Relaxed surfaces of SnTa2O6 (Pnma)

Miller indices refer to the conventional cell with roughly a = 11.0 Å, b = 7.7 Å, c = 5.6 Å. A slab's termination, or an adsorbate's site, needn't be the most stable one. Unless it was free, the lattice is the bulk crystal's, which may come from another functional.

A (001) slab (48 O, 8 Sn and 16 Ta atoms), relaxed in r2SCAN:
72
Lattice="7.5398 0 0 0 10.9039 0 0 0 26.204" pbc="T T F"
O 3.922 0.219 7.603
O 7.387 0.219 7.603
O 1.885 9.168 7.893
O 4.199 3.278 8.251
O 7.111 3.278 8.251
O 5.655 9.054 8.413
Ta 0.057 9.47 8.58
Ta 3.713 9.47 8.58
Sn 5.655 4.714 8.778
O 1.885 1.623 8.915
Ta 3.831 1.62 8.931
Ta 7.479 1.62 8.931
Sn 1.885 6.104 8.955
O 5.655 1.302 9.545
O 0.425 7.784 9.661
O 3.345 7.784 9.661
O 0.271 10.523 10.059
O 3.499 10.523 10.059
O 0.422 5.34 10.437
O 3.348 5.34 10.437
O 0.293 2.218 10.903
O 3.477 2.218 10.903
O 5.655 7.152 10.95
O 5.655 3.965 11.021
Ta 3.801 7.136 11.473
Ta 7.509 7.136 11.473
Sn 1.885 0.679 11.591
Ta 0.021 3.916 11.768
Ta 3.749 3.916 11.768
Sn 5.655 10.608 11.822
O 1.885 7.232 11.97
O 1.885 3.957 12.235
O 4.195 8.635 12.665
O 7.114 8.635 12.665
O 4.171 5.702 12.796
O 7.139 5.702 12.796
O 4.171 0.25 13.408
O 7.139 0.25 13.408
O 4.195 3.183 13.539
O 7.114 3.183 13.539
O 1.885 9.409 13.969
O 1.885 1.78 14.234
Sn 5.655 5.156 14.382
Ta 0.021 9.368 14.436
Ta 3.749 9.368 14.436
Sn 1.885 6.131 14.613
Ta 3.801 1.684 14.731
Ta 7.509 1.684 14.731
O 5.655 9.417 15.183
O 5.655 1.7 15.254
O 0.293 7.67 15.301
O 3.477 7.67 15.301
O 0.422 10.792 15.767
O 3.348 10.792 15.767
O 0.271 5.071 16.145
O 3.499 5.071 16.145
O 0.425 2.333 16.543
O 3.345 2.333 16.543
O 5.655 6.754 16.659
Sn 1.885 0.652 17.249
O 1.885 7.075 17.289
Ta 3.831 7.072 17.273
Ta 7.479 7.072 17.273
Sn 5.655 10.166 17.426
Ta 0.057 4.018 17.624
Ta 3.713 4.018 17.624
O 5.655 3.602 17.791
O 4.199 8.73 17.953
O 7.111 8.73 17.953
O 1.885 3.717 18.311
O 3.922 5.671 18.601
O 7.387 5.671 18.601

A (101) slab (48 O, 8 Sn and 16 Ta atoms), relaxed in r2SCAN with the first 34 atoms held:
72
Lattice="7.5398 0 0 0 12.4189 0 0 0 25.3823" pbc="T T F"
O 4.164 0.374 10.709
O 7.145 0.374 10.709
Ta 3.816 4.832 10.741
Ta 7.494 4.832 10.741
O 1.885 11.153 10.716
O 0.386 8.824 11.033
O 3.384 8.824 11.033
Ta 3.816 10.923 10.959
Ta 7.494 10.923 10.959
O 1.885 4.754 11.065
O 4.156 2.971 11.227
O 7.154 2.971 11.227
O 5.655 10.615 11.473
Sn 5.655 1.658 12.211
O 4.164 5.635 12.448
O 7.145 5.635 12.448
Sn 5.655 7.594 12.713
Sn 1.885 8.709 12.669
O 0.394 10.667 12.935
O 3.375 10.667 12.935
Sn 1.885 2.225 13.172
O 1.885 5.687 13.91
O 0.386 0.912 14.155
O 3.384 0.912 14.155
O 4.156 7.478 14.35
O 7.154 7.478 14.35
O 5.655 11.548 14.317
Ta 0.046 5.379 14.424
Ta 3.724 5.379 14.424
Ta 0.046 11.47 14.642
Ta 3.724 11.47 14.642
O 0.394 3.509 14.674
O 3.375 3.509 14.674
O 5.655 5.149 14.666
Sn 1.885 11.935 7.466
O 0.445 0.896 7.87
O 3.324 0.896 7.87
Sn 1.885 5.043 8.06
O 1.885 8.46 8.467
O 0.395 3.8 8.926
O 3.375 3.8 8.926
O 5.655 8.095 8.932
O 5.655 2.008 9.107
O 3.97 10.279 9.129
O 7.34 10.279 9.129
Ta 0.068 8.333 9.24
Ta 3.702 8.333 9.24
Ta 0.045 1.887 9.398
Ta 3.725 1.887 9.398
O 0.386 6.446 9.524
O 3.384 6.446 9.524
O 1.885 1.738 10.022
O 5.655 5.16 10.247
O 1.885 11.142 15.135
O 5.655 2.145 15.36
O 4.156 9.856 15.858
O 7.154 9.856 15.858
Ta 3.815 1.996 15.984
Ta 7.495 1.996 15.984
Ta 3.838 7.969 16.142
Ta 7.472 7.969 16.142
O 1.885 1.875 16.275
O 0.2 6.023 16.253
O 3.57 6.023 16.253
O 4.165 0.083 16.456
O 7.145 0.083 16.456
O 1.885 8.207 16.451
O 5.655 7.842 16.916
Sn 5.655 11.259 17.322
O 4.215 2.988 17.512
O 7.094 2.988 17.512
Sn 5.655 4.368 17.917
